Relaxed point defects in CsAlSi3As4 (P2)

Each is one defect in a periodic cell, named by the atoms that it adds and removes. Nearby atoms may have rearranged, and its site needn't be the most stable one. Unless it was free, the lattice is the bulk crystal's, which may come from another functional.

As in place of one Cs atom (Al6As25Cs5Si18, charge -1, atomic moments summing to 0.4 μB), loosely relaxed in r2SCAN:
54
Lattice="-7.5117 6.4887 0.0058 0.1004 0 -10.5755 -7.5117 -12.9775 0.0058" pbc="T T T"
Si -9.291 -9.873 -9.376
Si -11.172 -6.552 -9.389
Si -7.427 -6.524 -9.377
Si -9.299 -3.399 -9.374
Si -7.408 -0.068 -9.401
Si -3.654 -0.056 -9.42
Si -11.154 -0.009 -9.373
Si -9.315 3.043 -9.407
Al -5.559 3.125 -9.4
Si -7.421 6.439 -9.431
Al -13.038 -3.383 -9.298
Al -5.496 -3.382 -9.348
As -1.769 -1.235 -8.506
As -9.299 -7.685 -8.395
As -13.068 -7.591 -8.407
As -5.532 -7.575 -8.393
As -9.302 -1.206 -8.406
As -5.518 -1.107 -8.377
As -7.488 -10.954 -8.287
As -11.093 -4.485 -8.261
As -7.461 -4.422 -8.292
As -7.468 2.04 -8.317
As -3.625 2.049 -8.335
As -3.589 -4.447 -8.212
Cs -2.657 0.016 -5.396
Cs -11.37 -8.617 -5.321
Cs -7.395 -6.495 -5.283
Cs -11.559 -2.538 -5.284
Cs -7.535 -0.072 -5.317
As -7.607 -10.42 -4.487
As -3.83 -4.456 -2.399
As -11.322 -4.462 -2.302
As -7.451 -4.432 -2.286
As -7.467 2.029 -2.331
As -3.836 2.033 -2.345
As -13.147 -7.685 -2.249
As -5.614 -7.667 -2.151
As -9.408 -7.551 -2.21
As -5.623 -1.218 -2.223
As -9.409 -1.106 -2.203
As -1.887 -1.143 -2.197
As -7.457 -10.853 -2.145
Al -9.42 3.061 -1.264
Si -5.656 3.1 -1.254
Al -9.489 -9.799 -1.231
Si -11.304 -6.539 -1.195
Si -7.503 -6.522 -1.186
Si -3.751 -6.49 -1.196
Al -9.391 -3.374 -1.228
Si -5.595 -3.401 -1.22
Si -13.057 -3.349 -1.157
Si -7.493 -0.068 -1.218
Si -3.769 -0.061 -1.225
Si -7.507 6.382 -1.241

As in place of one Al atom (Al5As25Cs6Si18, charge +2), loosely relaxed in r2SCAN:
54
Lattice="-7.5117 6.4887 0.0058 0.1004 0 -10.5755 -7.5117 -12.9775 0.0058" pbc="T T T"
As -13.053 -3.276 -9.457
Si -9.351 -9.739 -9.404
Si -11.194 -6.466 -9.405
Si -7.467 -6.438 -9.415
Si -9.263 -3.262 -9.406
Si -11.109 0.027 -9.399
Si -7.393 0.049 -9.359
Si -3.641 0.026 -9.374
Si 0.087 -0.002 -9.399
Al -5.525 -3.289 -9.324
Si -9.299 3.166 -9.334
Al -5.502 3.2 -9.316
As -9.319 -7.566 -8.376
As -5.54 -7.531 -8.419
As -9.27 -1.112 -8.368
As -1.785 -1.109 -8.368
As -7.479 -10.792 -8.338
As -13.049 -7.483 -8.339
As -7.495 -4.365 -8.26
As -11.131 -4.326 -8.323
As -5.519 -1.018 -8.349
As -7.454 2.148 -8.261
As -3.617 -4.422 -8.227
As -3.546 2.093 -8.228
Cs -7.493 -12.801 -5.262
Cs -11.294 -8.82 -5.264
Cs -7.43 -6.384 -5.261
Cs -3.711 -2.298 -5.27
Cs -7.402 0.184 -5.257
Cs -11.147 -2.261 -5.248
As -3.815 -4.372 -2.305
As -7.44 -4.336 -2.301
As -3.835 2.093 -2.328
As -7.492 -10.849 -2.209
As -13.154 -7.625 -2.18
As -9.41 -7.49 -2.227
As -11.311 -4.366 -2.25
As -5.621 -1.124 -2.158
As -9.362 -0.991 -2.211
As -1.886 -1.032 -2.191
As -7.454 2.15 -2.246
As -5.63 -7.571 -2.137
Al -9.461 -9.754 -1.253
Si -13.147 -3.29 -1.312
Al -9.357 -3.25 -1.251
Si -11.299 -6.478 -1.208
Si -7.538 -6.424 -1.214
Si -3.72 -6.44 -1.205
Si -5.614 -3.313 -1.184
Si -7.478 0.047 -1.171
Si -3.756 0.031 -1.186
Si 0.005 -0.009 -1.192
Al -9.403 3.189 -1.197
Si -5.609 3.17 -1.181

As in place of one Al atom (Al5As25Cs6Si18, charge -2), relaxed in r2SCAN:
54
Lattice="-7.5117 6.4887 0.0058 0.1004 0 -10.5755 -7.5117 -12.9775 0.0058" pbc="T T T"
As -5.987 -9.241 -9.764
Si -14.851 -6.416 -9.486
Si -9.242 -9.846 -9.411
Si -3.613 0.022 -9.402
Si -9.226 3.247 -9.392
Al -5.477 3.176 -9.357
Si -11.107 -6.417 -9.305
Si -9.393 -3.343 -9.272
Al -5.522 -3.316 -9.284
Si -7.417 0.031 -9.346
Si -7.31 -6.553 -9.242
Si -3.679 -6.411 -9.23
As -1.695 -1.061 -8.454
As -7.327 -10.802 -8.443
As -9.287 -7.684 -8.4
As -13.024 -7.526 -8.43
As -9.298 -1.113 -8.367
As -5.505 -1.018 -8.381
As -7.498 -4.318 -8.285
As -3.497 -4.281 -8.27
As -3.553 2.083 -8.289
As -7.43 2.163 -8.296
As -11.136 -4.441 -8.143
As -5.449 -6.993 -7.839
Cs -14.862 -6.442 -5.406
Cs -11.127 -8.768 -5.304
Cs -7.722 -6.16 -5.269
Cs -11.228 -2.38 -5.321
Cs -3.79 -2.385 -5.279
Cs -7.52 0.078 -5.293
As -7.551 -10.915 -2.529
As -11.341 -4.42 -2.299
As -1.891 -1.058 -2.27
As -7.453 2.117 -2.295
As -3.806 2.103 -2.344
As -13.095 -7.635 -2.204
As -5.625 -7.614 -2.218
As -7.488 -4.36 -2.165
As -3.828 -4.422 -2.236
As -5.64 -1.141 -2.163
As -9.346 -7.507 -2.126
As -9.414 -1.032 -2.118
Si -5.775 -9.869 -1.38
Si -7.497 -12.952 -1.308
Al -9.349 -9.811 -1.256
Si -7.5 0.028 -1.167
Si -3.746 0.026 -1.226
Al -9.387 3.187 -1.237
Si -5.609 3.154 -1.223
Si -11.25 -6.471 -1.137
Si -7.435 -6.508 -1.066
Si -3.802 -6.502 -1.091
Al -9.462 -3.308 -1.128
Si -5.626 -3.319 -1.145

As in place of one Al atom (Al5As25Cs6Si18, charge -4), loosely relaxed in r2SCAN:
54
Lattice="-7.5117 6.4887 0.0058 0.1004 0 -10.5755 -7.5117 -12.9775 0.0058" pbc="T T T"
As -6.191 -9.371 -9.912
Si -7.282 -6.573 -9.542
Si -10.899 0.183 -9.548
Al -5.479 -3.287 -9.388
Si -7.503 0.051 -9.39
Si -11.13 -6.385 -9.265
Si -9.348 -3.378 -9.326
Si -1.885 -3.335 -9.31
Si -3.663 0.031 -9.29
Al -5.602 3.217 -9.307
Si -7.436 -12.858 -9.155
Si -9.248 -9.902 -9.212
As -5.33 -7.469 -8.601
As -9.231 -7.627 -8.468
As -7.415 -4.397 -8.467
As -9.282 -1.173 -8.378
As -5.571 -1.031 -8.381
As -13.016 -7.51 -8.303
As -1.795 -1.147 -8.32
As -7.533 2.149 -8.266
As -3.65 -4.366 -8.152
As -3.713 2.125 -8.24
As -11.058 -4.412 -8.114
As -7.742 -10.998 -7.79
Cs -7.742 -6.146 -5.436
Cs -11.373 -2.342 -5.409
Cs -11.007 -8.858 -5.285
Cs -3.767 -2.107 -5.253
Cs -7.533 0.128 -5.29
Cs -7.39 6.306 -5.157
As -5.761 -7.514 -2.684
As -7.484 -10.866 -2.35
As -3.785 -4.318 -2.424
As -11.307 -4.353 -2.349
As -7.478 -4.267 -2.306
As -9.391 -1.018 -2.26
As -7.457 2.194 -2.282
As -9.445 -7.504 -2.153
As -3.758 2.159 -2.186
As -5.624 -1.039 -2.147
As -13.157 -7.551 -2.026
As -1.834 -1.007 -2.033
Si -5.662 -9.571 -1.549
Si -7.456 -6.47 -1.348
Si -3.775 -6.425 -1.32
Si -5.577 -3.276 -1.269
Al -9.43 -3.256 -1.2
Si -7.626 0.102 -1.17
Al -9.432 3.125 -1.154
Si -5.628 3.195 -1.153
Al -9.281 -9.76 -1.084
Si -11.272 -6.384 -1.096
Si -3.748 0.049 -1.117
Si -7.494 -12.854 -1.018

As in place of one Al atom (Al5As25Cs6Si18, charge -6), loosely relaxed in r2SCAN:
54
Lattice="-7.5117 6.4887 0.0058 0.1004 0 -10.5755 -7.5117 -12.9775 0.0058" pbc="T T T"
As -5.16 -8.817 -10.434
Si -9.155 -9.86 -9.49
Si -7.363 -12.848 -9.408
Si -11.149 -6.443 -9.394
Si -7.255 -6.429 -9.307
Si -9.515 -3.363 -9.318
Al -5.498 -3.281 -9.251
Si -7.491 0.021 -9.288
Si -3.632 0.034 -9.312
Al -5.49 3.162 -9.329
Si -9.296 3.241 -9.242
Si -3.789 -6.362 -9.031
As -7.11 -10.679 -8.697
As -9.256 -7.66 -8.544
As -13.034 -7.552 -8.413
As -7.535 -4.236 -8.335
As -9.361 -1.144 -8.317
As -1.722 -1.051 -8.33
As -5.546 -0.979 -8.3
As -3.497 2.146 -8.288
As -7.445 2.15 -8.217
As -11.099 -4.565 -8.048
As -3.546 -4.231 -8.031
As -5.616 -7.115 -7.753
Cs -14.389 -5.797 -5.542
Cs -11.197 -2.272 -5.364
Cs -11.03 -8.753 -5.252
Cs -8.191 -5.849 -5.299
Cs -3.877 -2.316 -5.067
Cs -7.705 0.045 -5.143
As -6.135 -7.782 -3.192
As -11.278 -4.557 -2.586
As -7.571 -10.977 -2.38
As -3.853 2.032 -2.298
As -13.235 -7.678 -2.156
As -9.411 -7.497 -2.227
As -3.849 -4.487 -2.153
As -1.975 -1.109 -2.168
As -7.563 2.084 -2.159
As -7.428 -4.431 -2.094
Si -5.628 -9.674 -1.955
As -5.735 -1.132 -2.049
As -9.657 -1.023 -1.978
Al -9.422 -9.726 -1.335
Si -11.287 -6.554 -1.264
Al -9.502 -3.385 -1.218
Si -0.073 -0.032 -1.206
Si -5.657 3.105 -1.197
Si -5.62 -3.325 -1.124
Al -2.002 -3.339 -1.116
Si -7.682 -0.045 -1.102
Si -3.814 -0.024 -1.143
Si -6.591 -6.644 -1.035
Si -4.245 -6.575 -0.763

As in place of one Al atom (Al5As25Cs6Si18, charge +1, atomic moments summing to 0.5 μB), loosely relaxed in r2SCAN:
54
Lattice="-7.5117 6.4887 0.0058 0.1004 0 -10.5755 -7.5117 -12.9775 0.0058" pbc="T T T"
Si -9.314 -9.764 -9.395
Si -14.924 -6.486 -9.405
Si -11.175 -6.478 -9.413
Si -7.442 -6.403 -9.372
Si -3.631 -6.408 -9.367
As -13.049 -3.254 -9.424
Si -9.313 -3.25 -9.402
Si -3.638 0.031 -9.376
Si -7.409 0.052 -9.359
Al -5.535 -3.282 -9.315
Si -9.289 3.187 -9.35
Al -5.499 3.193 -9.326
As -9.298 -7.585 -8.384
As -13.04 -7.497 -8.364
As -9.298 -1.091 -8.376
As -1.772 -1.111 -8.392
As -5.525 -1.006 -8.357
As -7.466 -10.844 -8.34
As -5.536 -7.34 -8.288
As -11.129 -4.374 -8.316
As -7.526 -4.315 -8.266
As -7.453 2.153 -8.27
As -3.595 -4.356 -8.232
As -3.551 2.1 -8.243
Cs -7.475 -12.835 -5.279
Cs -11.254 -8.809 -5.275
Cs -7.461 -6.344 -5.258
Cs -3.707 -2.295 -5.272
Cs -11.177 -2.24 -5.277
Cs -7.416 0.166 -5.266
As -7.495 -10.866 -2.272
As -11.303 -4.392 -2.314
As -7.44 -4.351 -2.279
As -3.827 -4.39 -2.3
As -7.457 2.144 -2.259
As -3.827 2.091 -2.32
As -13.147 -7.631 -2.192
As -9.388 -7.508 -2.208
As -5.63 -1.129 -2.162
As -9.38 -0.997 -2.194
As -1.89 -1.04 -2.206
As -5.63 -7.625 -2.115
Si -13.141 -3.374 -1.287
Al -9.381 -3.272 -1.251
Al -9.433 -9.776 -1.246
Si -11.283 -6.479 -1.219
Si -3.746 -6.453 -1.176
Si -7.515 -6.444 -1.18
Si -5.617 -3.315 -1.177
Si -7.488 0.043 -1.174
Si -3.759 0.02 -1.191
Si 0.006 -0.003 -1.214
Al -9.408 3.184 -1.209
Si -5.613 3.167 -1.19

As in place of one Al atom (Al5As25Cs6Si18, charge -1, atomic moments summing to 0.3 μB), relaxed in r2SCAN:
54
Lattice="-7.5117 6.4887 0.0058 0.1004 0 -10.5755 -7.5117 -12.9775 0.0058" pbc="T T T"
Si -7.398 -12.922 -9.462
As -5.651 -9.592 -9.531
Si -9.272 -9.79 -9.397
Si -11.166 -6.436 -9.428
Si -9.376 -3.236 -9.396
Si -7.412 0.049 -9.351
Si -3.606 0.038 -9.396
Si -9.255 3.23 -9.37
Al -5.477 3.2 -9.354
Si -7.378 -6.437 -9.269
Si -3.69 -6.378 -9.267
Al -5.546 -3.282 -9.269
As -9.322 -7.586 -8.4
As -13.026 -7.492 -8.422
As -11.236 -4.32 -8.368
As -9.309 -1.075 -8.373
As -1.735 -1.081 -8.426
As -5.514 -0.989 -8.358
As -7.425 -10.848 -8.349
As -7.578 -4.283 -8.273
As -3.551 2.105 -8.268
As -7.431 2.169 -8.291
As -3.544 -4.286 -8.234
As -5.513 -7.105 -7.984
Cs -11.148 -8.796 -5.28
Cs -14.924 -6.438 -5.345
Cs -3.763 -2.332 -5.252
Cs -11.254 -2.235 -5.299
Cs -7.469 0.129 -5.284
Cs -7.616 -6.192 -5.226
As -7.499 -10.89 -2.411
As -11.263 -4.447 -2.418
As -7.45 2.114 -2.272
As -3.81 2.072 -2.34
As -13.123 -7.64 -2.206
As -9.338 -7.552 -2.168
As -7.434 -4.402 -2.193
As -3.836 -4.42 -2.25
As -5.646 -1.16 -2.153
As -1.893 -1.066 -2.242
As -9.407 -1.012 -2.155
As -5.619 -7.673 -2.119
Si -13.134 -3.477 -1.327
Si -0.009 0.019 -1.27
Al -9.381 -9.834 -1.246
Si -11.24 -6.49 -1.239
Al -9.409 -3.308 -1.245
Si -7.498 0.015 -1.169
Si -3.74 0.006 -1.203
Al -9.395 3.171 -1.222
Si -5.598 3.153 -1.22
Si -7.461 -6.527 -1.082
Si -3.788 -6.485 -1.102
Si -5.618 -3.329 -1.129

As in place of one Si atom (Al6As25Cs6Si17, charge -1), loosely relaxed in r2SCAN:
54
Lattice="-7.5117 6.4887 0.0058 0.1004 0 -10.5755 -7.5117 -12.9775 0.0058" pbc="T T T"
As -9.3 -4.428 -9.857
Si -14.924 -6.478 -9.351
Al -5.546 -3.259 -9.375
Si -3.681 0.033 -9.372
Si -9.286 -9.844 -9.331
Si -11.177 -6.55 -9.317
Si -7.353 -6.531 -9.321
Al -12.981 -3.313 -9.348
Si -11.088 0.041 -9.31
Si -7.501 0.068 -9.34
Si -9.328 3.19 -9.347
Al -5.542 3.173 -9.349
As -9.276 -1.201 -8.547
As -9.271 -7.674 -8.351
As -1.807 -1.103 -8.399
As -5.58 -0.998 -8.386
As -7.421 -10.858 -8.28
As -13.089 -7.589 -8.332
As -5.448 -7.568 -8.342
As -11.11 -4.48 -8.253
As -7.448 -4.4 -8.314
As -7.483 2.185 -8.277
As -3.647 -4.336 -8.247
As -3.611 2.095 -8.249
Cs -11.09 -2.272 -5.36
Cs -7.581 0.138 -5.362
Cs -7.461 -12.847 -5.264
Cs -11.235 -8.789 -5.269
Cs -7.432 -6.362 -5.275
Cs -3.72 -2.232 -5.302
As -7.459 -10.826 -2.257
As -11.342 -4.379 -2.326
As -7.449 -4.337 -2.28
As -3.823 -4.349 -2.324
As -3.812 2.126 -2.298
As -7.459 2.188 -2.301
As -13.118 -7.578 -2.164
As -5.629 -7.576 -2.174
As -9.38 -7.505 -2.159
As -5.659 -1.071 -2.197
As -1.88 -0.996 -2.183
As -9.407 -0.923 -2.19
Al -9.411 -3.188 -1.326
Si -7.484 -12.936 -1.177
Al -9.401 -9.777 -1.192
Si -13.122 -3.287 -1.206
Si -5.62 -3.264 -1.229
Al -1.899 -3.274 -1.221
Si -3.777 0.045 -1.194
Si -7.504 0.106 -1.165
Si -5.622 3.207 -1.21
Si -11.235 -6.438 -1.13
Si -7.514 -6.435 -1.132
Si -3.789 -6.405 -1.147

As in place of one Si atom (Al6As25Cs6Si17, charge -3), relaxed in r2SCAN:
54
Lattice="-7.5117 6.4887 0.0058 0.1004 0 -10.5755 -7.5117 -12.9775 0.0058" pbc="T T T"
As -0.655 0.13 -9.84
Al -13.099 -3.392 -9.493
Si -9.232 -9.765 -9.42
Si -7.376 -6.439 -9.425
Si -9.264 -3.283 -9.39
Si -11.187 -0.047 -9.361
Si -11.173 -6.513 -9.32
Al -5.505 -3.203 -9.274
Si -3.403 0.017 -9.304
Si -7.435 0.086 -9.328
Si -1.862 -3.197 -9.157
Al -5.475 3.374 -9.241
As -5.573 -7.62 -8.46
As -7.475 -10.957 -8.422
As -9.225 -7.561 -8.45
As -11.112 -4.344 -8.378
As -9.293 -1.112 -8.371
As -5.52 -0.914 -8.38
As -3.642 -4.475 -8.253
As -7.448 -4.338 -8.299
As -7.449 2.215 -8.284
As -3.546 2.152 -8.336
As -12.887 -7.455 -8.156
As -2.261 -1.372 -7.768
Cs -7.467 6.464 -5.45
Cs -11.092 -8.918 -5.304
Cs -7.551 -6.432 -5.338
Cs -11.29 -2.386 -5.34
Cs -7.48 0.353 -5.256
Cs -4.385 -2.601 -5.201
As -7.453 -10.644 -2.674
As -1.938 -0.997 -2.379
As -13.112 -7.548 -2.265
As -11.28 -4.352 -2.328
As -7.409 -4.293 -2.308
As -9.394 -7.452 -2.208
As -5.589 -7.531 -2.245
As -3.74 -4.295 -2.164
As -9.376 -0.953 -2.212
As -3.842 2.139 -2.225
As -5.652 -1.047 -2.119
As -7.479 2.244 -2.15
Si -7.56 -12.728 -1.494
Si -5.663 -9.768 -1.374
Al -9.33 -9.779 -1.286
Al -9.365 -3.236 -1.253
Si -11.287 -6.432 -1.171
Si -7.478 -6.415 -1.237
Si -3.744 -6.43 -1.169
Si -5.617 -3.243 -1.149
Al -1.861 -3.106 -1.056
Si -3.693 0.035 -1.122
Si -7.518 0.105 -1.128
Si -5.613 3.304 -1.121

As in place of one Si atom (Al6As25Cs6Si17, charge -2, atomic moments summing to 0.4 μB), loosely relaxed in r2SCAN:
54
Lattice="-7.5117 6.4887 0.0058 0.1004 0 -10.5755 -7.5117 -12.9775 0.0058" pbc="T T T"
As -0.264 0.102 -9.599
Al -13.088 -3.323 -9.462
Si -9.286 -9.781 -9.419
Si -11.207 -6.467 -9.427
Si -3.687 -6.497 -9.373
Si -7.42 -6.442 -9.426
Si -9.296 -3.292 -9.4
Al -5.529 -3.253 -9.286
Si -7.474 0.082 -9.347
Al -5.523 3.29 -9.329
Si -1.882 -3.219 -9.18
Si -3.594 -0.007 -9.24
As -9.314 -7.57 -8.469
As -5.578 -7.56 -8.445
As -13.065 -7.427 -8.394
As -11.136 -4.36 -8.367
As -9.321 -1.118 -8.384
As -5.605 -0.967 -8.351
As -7.471 -10.784 -8.314
As -7.488 -4.347 -8.3
As -7.475 2.199 -8.279
As -3.596 2.159 -8.303
As -3.651 -4.456 -8.227
As -2.187 -1.305 -7.865
Cs -0.004 0.022 -5.393
Cs -11.168 -8.837 -5.33
Cs -7.533 -6.425 -5.338
Cs -11.279 -2.336 -5.349
Cs -7.482 0.285 -5.256
Cs -4.223 -2.511 -5.176
As -7.441 -10.683 -2.574
As -11.294 -4.347 -2.354
As -13.072 -7.595 -2.33
As -7.411 -4.298 -2.311
As -3.818 2.097 -2.26
As -9.364 -7.474 -2.234
As -5.587 -7.531 -2.238
As -3.745 -4.301 -2.179
As -9.371 -0.969 -2.209
As -1.841 -0.97 -2.241
As -7.48 2.213 -2.189
As -5.604 -1.057 -2.097
Si -7.406 -12.761 -1.394
Al -9.349 -9.78 -1.286
Si -5.645 -9.758 -1.34
Si -11.266 -6.445 -1.255
Al -9.374 -3.255 -1.263
Si -7.474 -6.419 -1.236
Si -3.739 -6.429 -1.177
Si -5.614 -3.259 -1.153
Si -5.595 3.259 -1.197
Al -1.853 -3.15 -1.068
Si -3.66 0.037 -1.079
Si -7.502 0.084 -1.15

Si in place of one Al atom (Al11As48Cs12Si37, charge +1), relaxed in r2SCAN:
108
Lattice="0 12.9775 0 -7.4112 6.4887 -10.5697 -15.1238 6.4887 10.587" pbc="T T T"
Si -7.405 6.514 -9.414
Si -7.445 13.018 -9.413
As -7.407 8.687 -8.386
As -9.303 11.878 -8.404
As -9.281 18.369 -8.401
As -7.449 15.113 -8.297
Cs -3.71 4.186 -5.292
Cs -7.487 6.678 -5.287
Cs -11.238 10.702 -5.276
Cs -7.494 13.122 -5.266
Cs -11.22 17.176 -5.279
As -11.336 8.605 -2.321
As -3.821 8.609 -2.325
As -7.462 8.655 -2.287
As -18.846 15.101 -2.27
As -14.968 15.132 -2.302
As -11.335 15.098 -2.311
As -7.463 15.143 -2.284
As -3.827 15.085 -2.337
As -18.844 21.579 -2.329
As -14.978 21.635 -2.284
As -5.642 5.383 -2.19
As -1.891 5.492 -2.238
As -13.151 11.875 -2.182
As -5.637 11.872 -2.188
As -16.904 11.968 -2.213
As -9.393 11.974 -2.205
As -1.879 11.965 -2.222
As -13.148 18.359 -2.179
As -16.891 18.47 -2.225
As -9.392 18.462 -2.206
Al -1.924 3.224 -1.264
Al -16.895 16.203 -1.253
Si -7.512 6.547 -1.2
Si -3.773 6.534 -1.213
Si -13.136 9.682 -1.208
Al -9.415 9.7 -1.231
Si -5.624 9.681 -1.21
Al -1.898 9.694 -1.24
Si -18.794 12.996 -1.212
Si -15.024 13.032 -1.201
Si -11.278 13.022 -1.198
Si -7.509 13.035 -1.198
Si -3.763 13.016 -1.211
Si -20.655 16.172 -1.211
Si -13.143 16.166 -1.202
Al -9.412 16.191 -1.227
Si -5.62 16.167 -1.212
Si -18.769 19.509 -1.213
Si -15.014 19.529 -1.2
Si -11.276 19.51 -1.199
Si -20.646 22.648 -1.217
Al -16.929 22.674 -1.229
Si -20.657 16.197 1.145
Al -5.602 3.213 1.226
Si -1.903 3.218 1.161
Si -11.267 6.534 1.194
Si -3.763 6.544 1.181
Si -7.522 6.551 1.191
Si -16.947 9.676 1.21
Al -13.135 9.708 1.225
Si -9.408 9.683 1.203
Al -5.622 9.709 1.223
Si -1.879 9.671 1.196
Si -18.8 12.999 1.169
Si -15.04 13.029 1.189
Si -11.269 13.024 1.193
Si -7.519 13.039 1.192
Si -3.749 13.017 1.181
Si -16.909 16.2 1.171
Al -13.159 16.189 1.237
Si -9.408 16.173 1.206
Si -18.756 19.492 1.171
Si -15.028 19.537 1.192
Al -20.647 22.664 1.216
As -20.663 18.38 2.136
As -9.393 5.389 2.176
As -5.635 5.488 2.197
As -16.924 11.888 2.183
As -9.394 11.878 2.176
As -20.662 11.96 2.21
As -13.155 11.978 2.206
As -5.631 11.981 2.202
As -18.797 15.149 2.213
As -16.897 18.368 2.179
As -13.155 18.466 2.206
As -3.658 2.11 2.311
As -11.216 8.609 2.313
As -3.694 8.616 2.305
As -15.093 8.667 2.281
As -7.567 8.656 2.282
As -15.126 15.128 2.295
As -11.222 15.098 2.311
As -7.56 15.146 2.282
As -18.749 21.554 2.319
Cs -7.561 6.63 5.276
Cs -11.278 10.685 5.265
Cs -15.033 13.107 5.292
Cs -7.561 13.142 5.283
Cs -18.798 17.178 5.312
Cs -11.279 17.173 5.262
Cs -15.067 19.645 5.29
As -15.079 8.646 8.326
As -15.077 15.137 8.277
As -13.248 11.87 8.42
As -13.249 18.348 8.366
Si -15.139 13.035 9.362
Si -15.115 19.494 9.364

One Cs vacancy (Al12As48Cs11Si36, charge -1), relaxed in r2SCAN:
107
Lattice="0 12.9775 0 -7.4112 6.4887 -10.5697 -15.1238 6.4887 10.587" pbc="T T T"
Si -7.415 6.542 -9.37
Si -7.398 13.021 -9.391
As -9.275 11.871 -8.399
As -9.282 18.354 -8.384
As -7.463 8.651 -8.293
As -7.46 15.118 -8.277
Cs -7.337 6.735 -5.272
Cs -11.109 10.74 -5.276
Cs -7.091 12.942 -5.279
Cs -11.091 17.162 -5.275
As -3.82 8.609 -2.353
As -11.327 8.602 -2.304
As -7.46 8.647 -2.258
As -18.846 15.076 -2.319
As -14.973 15.129 -2.274
As -11.327 15.08 -2.308
As -7.455 15.115 -2.286
As -3.821 15.086 -2.305
As -18.845 21.585 -2.318
As -14.969 21.62 -2.282
As -5.631 5.376 -2.164
As -1.887 5.479 -2.2
As -13.141 11.86 -2.169
As -16.908 11.961 -2.193
As -9.373 11.967 -2.185
As -1.896 11.957 -2.18
As -16.902 18.444 -2.207
As -13.141 18.351 -2.183
As -9.379 18.455 -2.192
As -5.618 11.858 -2.149
Al -1.896 3.203 -1.232
Si -7.501 6.539 -1.182
Si -3.763 6.551 -1.197
Si -13.136 9.666 -1.192
Al -9.408 9.695 -1.21
Si -5.603 9.662 -1.194
Al -1.915 9.685 -1.224
Si -18.796 13.012 -1.185
Si -15.02 13.02 -1.191
Si -11.267 13.007 -1.185
Si -7.488 13.017 -1.171
Si -3.761 13.015 -1.171
Si -20.652 16.152 -1.206
Al -16.932 16.171 -1.222
Si -13.13 16.159 -1.205
Al -9.399 16.173 -1.228
Si -5.626 16.157 -1.199
Si -18.79 19.503 -1.208
Si -15.02 19.509 -1.2
Si -11.272 19.499 -1.194
Si -20.647 22.654 -1.192
Al -16.921 22.663 -1.223
Al -5.621 3.203 1.237
Si -1.892 3.187 1.201
Si -11.274 6.519 1.201
Si -7.518 6.538 1.208
Si -3.746 6.526 1.2
Si -16.916 9.668 1.211
Al -13.142 9.69 1.246
Si -9.41 9.67 1.221
Al -5.612 9.687 1.237
Si -1.891 9.663 1.217
Si -18.781 13.039 1.211
Si -15.035 13.025 1.2
Si -11.271 13.013 1.212
Si -7.517 13.025 1.218
Si -3.753 13.018 1.22
Al -20.626 16.172 1.235
Si -16.94 16.151 1.209
Al -13.131 16.188 1.227
Si -9.405 16.156 1.209
Si -18.778 19.501 1.183
Si -15.05 19.506 1.189
Al -20.647 22.671 1.242
As -9.398 5.373 2.179
As -5.632 5.476 2.214
As -16.91 11.865 2.174
As -9.398 11.865 2.193
As -20.654 11.965 2.219
As -13.158 11.967 2.221
As -5.634 11.958 2.227
As -16.921 18.345 2.164
As -20.642 18.443 2.194
As -13.165 18.457 2.209
As -3.695 2.122 2.327
As -15.085 8.628 2.299
As -11.215 8.592 2.323
As -7.568 8.645 2.296
As -3.698 8.592 2.332
As -15.079 15.136 2.269
As -11.213 15.094 2.323
As -7.569 15.135 2.3
As -18.723 21.574 2.316
As -18.722 15.097 2.368
Cs -7.573 6.631 5.295
Cs -18.797 10.678 5.297
Cs -11.371 10.655 5.287
Cs -7.578 13.109 5.297
Cs -15.234 13.236 5.29
Cs -11.393 17.248 5.289
Cs -15.446 19.465 5.298
As -15.081 8.631 8.286
As -15.076 15.141 8.308
As -13.256 11.862 8.385
As -13.264 18.359 8.403
Si -15.123 13.028 9.38
Si -15.138 19.511 9.4
